Relaxed point defects in NiRh3O8 (Fmmm)

Each is one defect in a periodic cell, named by the atoms that it adds and removes. Nearby atoms may have rearranged, and its site needn't be the most stable one. Unless it was free, the lattice is the bulk crystal's, which may come from another functional.

One O vacancy (Ni8O63Rh24, net moment 17 μB), relaxed in r2SCAN:
95
Lattice="6.2965 6.2762 0 -6.2965 6.2762 0 0 0 12.1889" pbc="T T T"
O -1.906 3.1 0
Rh 0.01 3.095 0
O 1.935 3.169 0
Ni -3.025 6.276 0
O -1.143 6.276 0
O 1.28 6.276 0
Ni 3.24 6.276 0
O 5.214 6.276 0
O 1.935 9.383 0
O -1.906 9.453 0
Rh 0.01 9.458 0
O -3.197 5.083 1.445
O -3.197 7.47 1.445
O 0.074 1.855 1.519
Rh -3.135 3.127 1.519
O 0.017 4.348 1.52
O 3.169 5.068 1.535
Rh 0.037 6.276 1.54
O 3.169 7.484 1.535
O 0.017 8.205 1.52
Rh -3.135 9.425 1.519
O 0.074 10.697 1.519
Ni 6.243 6.276 1.551
O -1.91 3.147 3.042
Rh 0.016 3.139 3.045
O 1.94 3.136 3.048
O -5.098 6.276 3.02
Rh -3.156 6.276 3.029
O -1.91 9.405 3.042
Rh 0.016 9.413 3.045
O 1.94 9.417 3.048
O -1.216 6.276 3.067
O 1.209 6.276 3.11
Rh 3.134 6.276 3.079
O 5.051 6.276 3.075
O 0.006 1.93 4.581
Rh -3.136 3.149 4.573
O 0.003 4.409 4.569
O -3.141 5.072 4.573
O 3.14 5.062 4.618
Ni -0.007 6.276 4.615
Rh 6.295 6.276 4.574
O -3.141 7.48 4.573
O 3.14 7.49 4.618
O 0.003 8.143 4.569
Rh -3.136 9.404 4.573
O 0.006 10.622 4.581
O 1.931 3.128 6.094
O -1.912 3.17 6.094
Rh 0.009 3.188 6.094
O -5.042 6.276 6.094
Ni -3.108 6.276 6.094
O -1.196 6.276 6.094
O 1.185 6.276 6.094
Ni 3.102 6.276 6.094
O 5.054 6.276 6.094
O -1.912 9.383 6.094
Rh 0.009 9.365 6.094
O 1.931 9.424 6.094
O 0.006 1.93 7.608
Rh -3.136 3.149 7.615
O 0.003 4.409 7.619
O -3.141 5.072 7.616
O 3.14 5.062 7.571
Ni -0.007 6.276 7.574
Rh 6.295 6.276 7.615
O -3.141 7.48 7.616
O 3.14 7.49 7.571
O 0.003 8.143 7.619
Rh -3.136 9.404 7.615
O 0.006 10.622 7.608
O -1.91 3.147 9.147
Rh 0.016 3.139 9.144
O 1.94 3.136 9.141
O -1.216 6.276 9.122
O 1.209 6.276 9.079
Rh 3.134 6.276 9.109
O 5.051 6.276 9.114
O -1.91 9.405 9.147
Rh 0.016 9.413 9.144
O 1.94 9.417 9.141
O -5.098 6.276 9.169
Rh -3.156 6.276 9.16
Rh 0.037 6.276 10.648
Ni 6.243 6.276 10.637
O 0.074 1.855 10.67
Rh -3.135 3.127 10.67
O 0.017 4.348 10.669
O -3.197 5.083 10.744
O 3.169 5.068 10.654
O -3.197 7.47 10.744
O 3.169 7.484 10.654
O 0.017 8.205 10.669
Rh -3.135 9.425 10.67
O 0.074 10.697 10.67
